Relaxed crystal structures

TlCdCl3 (Pnma), relaxed in r2SCAN:
{"group": "Pnma", "cell": {"a": 9.025, "b": 3.975, "c": 14.88}, "sites": [["Tl", "4c", 0.063, 0.25, 0.1775], ["Cd", "4c", 0.3319, 0.25, 0.9452], ["Cl", "4c", 0.2145, 0.25, 0.7898], ["Cl", "4c", 0.3321, 0.25, 0.5058], ["Cl", "4c", 0.4784, 0.25, 0.1012]]}

CsTlCd2Cl6 (P-6m2), relaxed in r2SCAN:
{"group": "P-6m2", "cell": {"a": 7.242, "c": 6.465}, "sites": [["Cs", "1e", "2/3", "1/3", 0], ["Tl", "1d", "1/3", "2/3", 0.5], ["Cd", "2g", 0, 0, 0.2493], ["Cl", "3j", 0.1662, 0.8338, 0], ["Cl", "3k", 0.8344, 0.1656, 0.5]]}

Cs5Cd2Tl11 (Amm2), relaxed in r2SCAN:
{"group": "Amm2", "cell": {"a": 5.723, "b": 18.335, "c": 13.428}, "sites": [["Cd", "4c", 0.2502, 0, 0], ["Tl", "2a", 0, 0, 0.2181], ["Tl", "4d", 0, 0.155, 0.0695], ["Tl", "4d", 0, 0.0957, 0.828], ["Tl", "4e", 0.5, 0.0993, 0.1762], ["Tl", "4e", 0.5, 0.1533, 0.9345], ["Tl", "2b", 0.5, 0, 0.7793], ["Tl", "2b", 0.5, 0, 0.3648], ["Cs", "4e", 0.5, 0.3087, 0.1449], ["Cs", "4d", 0, 0.1905, 0.3551], ["Cs", "2a", 0, 0, 0.5695]]}

Tl2CdPdCl6 (I4/mmm), relaxed in r2SCAN:
{"group": "I4/mmm", "cell": {"a": 7.088, "c": 10.823}, "sites": [["Tl", "4d", 0, 0.5, 0.25], ["Cd", "2a", 0, 0, 0], ["Pd", "2b", 0, 0, 0.5], ["Cl", "8h", 0.2684, 0.2684, 0], ["Cl", "4e", 0, 0, 0.2252]]}

CsTlCd2Br6 (P1), no spin, relaxed in r2SCAN:
{"group": "P1", "cell": {"a": 7.689, "b": 7.726, "c": 6.892, "alpha": 90.86, "beta": 81.4, "gamma": 120.81}, "sites": [["Cs", "1a", 0.6667, 0.3333, 0.01], ["Tl", "1a", 0.382, 0.6554, 0.5668], ["Cd", "1a", -0.0132, -0.0048, 0.2652], ["Cd", "1a", -0.0191, -0.0085, 0.7686], ["Br", "1a", 0.1589, 0.8406, -0.0215], ["Br", "1a", 0.1507, 0.3269, -0.0133], ["Br", "1a", 0.6438, 0.8172, 0.0837], ["Br", "1a", 0.7919, 0.1316, 0.5537], ["Br", "1a", 0.8148, 0.6586, 0.5425], ["Br", "1a", 0.3132, 0.1775, 0.4624]]}

TlCdICl2 (Pnma), relaxed in r2SCAN:
{"group": "Pnma", "cell": {"a": 9.106, "b": 4.126, "c": 16.199}, "sites": [["Tl", "4c", 0.0797, 0.25, 0.1491], ["Cd", "4c", 0.3425, 0.25, 0.944], ["I", "4c", 0.2102, 0.25, 0.7856], ["Cl", "4c", 0.3253, 0.25, 0.4985], ["Cl", "4c", 0.4682, 0.25, 0.09]]}

Tl2CdI2Cl2 (I4/mmm), relaxed in r2SCAN:
{"group": "I4/mmm", "cell": {"a": 5.218, "c": 17.587}, "sites": [["Tl", "4e", 0, 0, 0.369], ["Cd", "2a", 0, 0, 0], ["Cl", "4c", 0, 0.5, 0], ["I", "4e", 0, 0, 0.1682]]}

TlCdI2Cl (Amm2), relaxed in r2SCAN:
{"group": "Amm2", "cell": {"a": 5.164, "b": 4.356, "c": 16.16}, "sites": [["Tl", "2b", 0.5, 0, 0.209], ["Cd", "2a", 0, 0, -0.0053], ["Cl", "2b", 0.5, 0, 0.0185], ["I", "2a", 0, 0, 0.6383], ["I", "2a", 0, 0, 0.3747]]}

TlCdI2Cl (Cmcm), no spin, relaxed in r2SCAN:
{"group": "Cmcm", "cell": {"a": 4.295, "b": 14.977, "c": 10.612}, "sites": [["Tl", "4c", 0, 0.7113, 0.25], ["Cd", "4a", 0, 0, 0], ["Cl", "4c", 0, 0.0599, 0.25], ["I", "8f", 0, 0.3696, 0.0555]]}
